Relaxed surfaces of CrTiN2 (R-3m)

Miller indices refer to the conventional cell with roughly a = 3.0 Å, c = 14.6 Å. A slab's termination, or an adsorbate's site, needn't be the most stable one. Unless it was free, the lattice is the bulk crystal's, which may come from another functional.

A (10-14) slab (4 Cr, 8 N and 4 Ti atoms, net moment 9.6 μB), relaxed in RPBE:
16
Lattice="3.0267 0 0 0 5.8822 0 0 0 21.0604" pbc="T T F"
N 0 2.838 7.332
N 0 5.786 7.347
Cr 1.513 4.309 7.427
Ti 1.513 1.363 7.498
N 1.513 4.437 9.432
N 1.513 1.433 9.461
Ti 0 2.958 9.481
Cr 0 5.828 9.512
Cr 1.513 1.612 11.548
N 0 0.124 11.6
N 0 3.003 11.629
Ti 1.513 4.482 11.58
Ti 0 0.194 13.563
Cr 0 3.131 13.634
N 1.513 1.654 13.713
N 1.513 4.601 13.729

A (10-14) slab with H added as an adsorbate (8 Cr, 1 H, 16 N and 8 Ti atoms, net moment 19.1 μB), relaxed in RPBE with the first 16 atoms held:
33
Lattice="-6.0533 0 0 -3.0267 -5.8822 0 0 0 21.0604" pbc="T T F"
N -6.053 -3.044 6.082
N -3.027 -3.044 6.082
N -6.053 -0.096 6.097
N -3.027 -0.096 6.097
Ti -7.567 -4.519 6.248
Ti -4.54 -4.519 6.248
Cr -4.54 -1.574 6.177
Cr -1.513 -1.574 6.177
N -7.567 -4.449 8.211
N -4.54 -4.449 8.211
Ti -6.053 -2.924 8.231
Ti -3.027 -2.924 8.231
N -4.54 -1.445 8.182
N -1.513 -1.445 8.182
Cr -6.053 -0.054 8.262
Cr -3.027 -0.054 8.262
Cr -7.575 -4.279 10.319
Cr -4.531 -4.279 10.319
Ti -4.519 -1.435 10.347
Ti -1.535 -1.435 10.347
N -6.053 -5.771 10.358
N -3.027 -5.773 10.361
N -6.053 -2.894 10.39
N -3.027 -2.879 10.352
Ti -6.053 -5.712 12.329
Ti -3.027 -5.693 12.32
N -7.556 -4.245 12.44
N -4.551 -4.245 12.44
Cr -6.053 -2.764 12.377
N -4.551 -1.284 12.465
N -1.502 -1.284 12.465
Cr -3.027 -2.777 12.601
H -3.027 -2.805 14.229

A (10-14) slab with OH added as an adsorbate (8 Cr, 1 H, 16 N, 1 O and 8 Ti atoms, net moment 19.4 μB), relaxed in RPBE with the first 16 atoms held:
34
Lattice="-6.0533 0 0 -3.0267 -5.8822 0 0 0 21.0604" pbc="T T F"
N -6.053 -3.044 6.082
N -3.027 -3.044 6.082
N -6.053 -0.096 6.097
N -3.027 -0.096 6.097
Ti -7.567 -4.519 6.248
Ti -4.54 -4.519 6.248
Cr -4.54 -1.574 6.177
Cr -1.513 -1.574 6.177
N -7.567 -4.449 8.211
N -4.54 -4.449 8.211
Ti -6.053 -2.924 8.231
Ti -3.027 -2.924 8.231
N -4.54 -1.445 8.182
N -1.513 -1.445 8.182
Cr -6.053 -0.054 8.262
Cr -3.027 -0.054 8.262
N -6.054 -5.77 10.348
N -3.027 -5.772 10.343
Cr -7.581 -4.313 10.32
Cr -4.523 -4.316 10.321
N -6.052 -2.885 10.369
N -3.029 -2.888 10.39
Ti -4.58 -1.372 10.357
Ti -1.48 -1.377 10.353
Ti -6.049 -5.712 12.309
N -7.563 -4.251 12.42
N -4.539 -4.258 12.435
Cr -6.057 -2.771 12.376
Cr -3.028 -2.796 12.379
N -1.528 -1.322 12.444
N -4.534 -1.316 12.468
Ti -3.023 -5.718 12.763
O -3.041 -5.693 14.621
H -5.489 -0.334 15.194

A (10-14) slab (8 Cr, 16 N and 8 Ti atoms, net moment 19.2 μB), relaxed in RPBE with the first 16 atoms held:
32
Lattice="-6.0533 0 0 -3.0267 -5.8822 0 0 0 21.0604" pbc="T T F"
N -6.053 -3.044 6.082
N -3.027 -3.044 6.082
N -6.053 -0.096 6.097
N -3.027 -0.096 6.097
Ti -7.567 -4.519 6.248
Ti -4.54 -4.519 6.248
Cr -4.54 -1.574 6.177
Cr -1.513 -1.574 6.177
N -7.567 -4.449 8.211
N -4.54 -4.449 8.211
Ti -6.053 -2.924 8.231
Ti -3.027 -2.924 8.231
N -4.54 -1.445 8.182
N -1.513 -1.445 8.182
Cr -6.053 -0.054 8.262
Cr -3.027 -0.054 8.262
Cr -7.567 -4.272 10.302
Cr -4.54 -4.273 10.302
Ti -4.54 -1.403 10.334
Ti -1.513 -1.402 10.334
N -6.053 -5.759 10.352
N -3.027 -5.759 10.352
N -6.053 -2.88 10.38
N -3.027 -2.881 10.38
Ti -6.054 -5.69 12.315
Ti -3.027 -5.691 12.316
Cr -6.053 -2.751 12.386
Cr -3.027 -2.751 12.387
N -7.567 -4.229 12.465
N -4.54 -4.23 12.464
N -4.54 -1.282 12.481
N -1.513 -1.282 12.481
